Relaxed crystal structures

VO2 (Pbca), relaxed in HSE06:
{"group": "Pbca", "cell": {"a": 9.011, "b": 5.301, "c": 5.097}, "sites": [["V", "8c", 0.1287, 0.0913, 0.8525], ["O", "8c", 0.0065, 0.1347, 0.1923], ["O", "8c", 0.2262, 0.1202, 0.53]]}
